Relaxed crystal structures

Zr2GeTe (R3m), relaxed in r2SCAN+rVV10:
{"group": "R3m", "cell": {"a": 3.883, "c": 20.616}, "sites": [["Zr", "3a", 0, 0, 0], ["Zr", "3a", 0, 0, 0.1919], ["Ge", "3a", 0, 0, 0.5943], ["Te", "3a", 0, 0, 0.763]]}

Zr2GeTe (P63/mmc), relaxed in r2SCAN+rVV10:
{"group": "P6_3/mmc", "cell": {"a": 3.96, "c": 13.779}, "sites": [["Zr", "4f", "1/3", "2/3", 0.1388], ["Te", "2a", 0, 0, 0], ["Ge", "2d", "1/3", "2/3", 0.75]]}

Cu2CdGeTe4 (I-4), relaxed in r2SCAN+rVV10:
{"group": "I-4", "cell": {"a": 6.09, "c": 12.187}, "sites": [["Cu", "2a", 0, 0, 0], ["Cu", "2c", 0, 0.5, 0.25], ["Cd", "2d", 0, 0.5, 0.75], ["Ge", "2b", 0, 0, 0.5], ["Te", "8g", 0.2278, 0.2635, 0.121]]}
